Relaxed structures: Fm-3m TiN(100) on Pm-3m RbHgF3(100)

5 cells of TiN(100) on 2 of RbHgF3(100), with [031] along [011]; the film is strained by −4.3% and −4.3% in the plane and +1.6% along its normal. The learned potential PET-MAD placed the film on the substrate, for up to three pairs of terminations. DFT then relaxed up to 6 Å on each side of the interface, with the rest of the substrate held and the rest of the film rigid, and the same atoms of each slab alone.

The interface (30 F, 10 Hg, 30 N, 10 Rb and 30 Ti atoms), relaxed in r2SCAN+rVV10:
110
Lattice="4.5295 4.5295 0 -4.5295 4.5295 0 0 0 48" pbc="T T F"
F 2.248 2.269 6.775
F 2.248 6.798 6.775
Rb -0.012 4.524 7.197
Rb 4.517 4.524 7.197
Hg 2.257 2.265 8.993
Hg 2.257 6.794 8.993
F -0.007 2.247 9.114
F -2.286 4.529 9.112
F 2.244 4.529 9.112
F -0.007 6.776 9.114
F -2.265 2.267 11.266
F 2.265 2.267 11.266
Rb -0.007 4.522 11.36
Rb 4.523 4.522 11.36
Hg -2.265 2.265 13.527
F 0 2.265 13.527
Hg 2.265 2.265 13.527
F -2.265 4.53 13.527
F 2.265 4.529 13.527
F 0 6.794 13.527
Rb 0 0 15.791
F -2.265 2.265 15.791
F 2.265 2.265 15.791
Rb 0 4.53 15.791
Hg -2.265 2.265 18.056
F 0 2.265 18.056
Hg 2.265 2.265 18.056
F -2.265 4.53 18.056
F 2.265 4.529 18.056
F 0 6.794 18.056
Rb 0 0 20.321
F -2.265 2.265 20.321
F 2.265 2.265 20.321
Rb 0 4.53 20.321
Hg -2.265 2.265 22.586
F 0 2.265 22.586
Hg 2.265 2.265 22.586
F -2.265 4.53 22.586
F 2.265 4.529 22.586
F 0 6.794 22.586
Rb 0.042 4.725 24.483
Rb 0.044 8.868 24.453
F 1.676 6.803 24.713
F -1.948 6.807 24.93
Hg -0.895 2.233 26.418
Hg -1.682 6.819 27.482
F -2.394 4.082 28.332
F 1.278 5.936 28.294
F 3.998 4.95 28.417
F 0.377 3.369 28.468
Ti -2.373 4.122 30.104
Ti 1.249 5.937 30.057
Ti 0.341 3.227 30.247
Ti 3.969 5.028 30.196
N 1.252 1.398 30.446
N -1.482 2.311 30.442
N -0.562 5.04 30.449
Ti -1.466 6.839 30.422
N 0.36 7.738 30.444
N 2.154 4.142 30.463
N 0.345 3.215 32.516
N -2.369 4.128 32.527
N 3.967 5.029 32.518
N 1.246 5.939 32.539
N -1.468 6.847 32.502
Ti 1.244 1.398 32.567
Ti -1.475 2.314 32.573
Ti 2.152 4.142 32.567
Ti -0.558 5.027 32.568
Ti 0.36 7.749 32.566
Ti -1.467 6.843 34.634
N 1.249 1.407 34.73
N -1.468 2.314 34.73
Ti 0.341 3.22 34.667
Ti -2.374 4.121 34.681
N 2.156 4.127 34.732
N -0.561 5.03 34.731
Ti 3.968 5.033 34.673
Ti 1.253 5.939 34.688
N 0.346 7.749 34.73
N 0.345 3.219 36.849
N -2.372 4.125 36.849
N 3.969 5.031 36.849
N 1.251 5.936 36.849
N -1.466 6.842 36.849
Ti 1.251 1.409 36.879
Ti -1.467 2.315 36.879
Ti 2.157 4.126 36.879
Ti -0.561 5.032 36.879
Ti 0.345 7.75 36.879
N 1.25 1.406 39.008
N -1.468 2.312 39.008
Ti 0.342 3.219 38.987
Ti -2.376 4.125 38.987
N 2.155 4.124 39.008
N -0.562 5.03 39.008
Ti 3.966 5.03 38.987
Ti 1.248 5.936 38.987
Ti -1.47 6.842 38.987
N 0.344 7.748 39.008
Ti 1.249 1.407 41.03
Ti -1.468 2.313 41.03
Ti 2.155 4.125 41.03
Ti -0.563 5.031 41.03
Ti 0.343 7.749 41.03
N 0.344 3.22 41.263
N -2.374 4.126 41.263
N 3.967 5.032 41.263
N 1.25 5.938 41.263
N -1.468 6.844 41.263

The strained slab of Fm-3m TiN(100) alone (30 N and 30 Ti atoms), relaxed in r2SCAN+rVV10:
60
Lattice="4.5295 4.5295 0 -4.5295 4.5295 0 0 0 24" pbc="T T F"
N 1.249 1.406 6.542
N -1.468 2.312 6.542
N 2.155 4.124 6.542
N -0.563 5.03 6.542
N 0.343 7.747 6.542
Ti 0.343 3.218 6.757
Ti -2.374 4.124 6.757
Ti 3.967 5.03 6.757
Ti 1.249 5.936 6.757
Ti -1.468 6.842 6.757
N 0.343 3.218 8.75
N -2.374 4.124 8.75
N 3.967 5.03 8.75
N 1.249 5.936 8.749
N -1.468 6.842 8.75
Ti 1.249 1.406 8.815
Ti -1.468 2.312 8.815
Ti 2.155 4.124 8.815
Ti -0.562 5.03 8.815
Ti 0.343 7.747 8.815
Ti 0.344 3.218 10.857
Ti -2.374 4.124 10.857
Ti 3.967 5.03 10.857
Ti 1.25 5.936 10.857
Ti -1.468 6.842 10.857
N 1.25 1.406 10.955
N -1.468 2.312 10.955
N 2.156 4.124 10.955
N -0.562 5.03 10.955
N 0.344 7.747 10.955
Ti 1.25 1.407 13.09
Ti -1.468 2.313 13.09
N 0.344 3.217 13.06
N -2.373 4.123 13.06
Ti 2.155 4.124 13.09
Ti -0.562 5.03 13.09
N 3.968 5.029 13.06
N 1.25 5.934 13.06
N -1.468 6.84 13.06
Ti 0.344 7.748 13.09
N 1.248 1.404 15.219
N -1.469 2.31 15.219
Ti 0.341 3.217 15.199
Ti -2.377 4.123 15.199
N 2.154 4.122 15.219
N -0.563 5.028 15.219
Ti 3.965 5.029 15.199
Ti 1.247 5.935 15.199
Ti -1.471 6.84 15.199
N 0.342 7.746 15.219
Ti 1.248 1.405 17.241
Ti -1.47 2.311 17.241
Ti 2.154 4.123 17.241
Ti -0.564 5.029 17.241
Ti 0.342 7.747 17.241
N 0.342 3.218 17.474
N -2.375 4.124 17.474
N 3.966 5.03 17.474
N 1.248 5.936 17.474
N -1.469 6.842 17.474
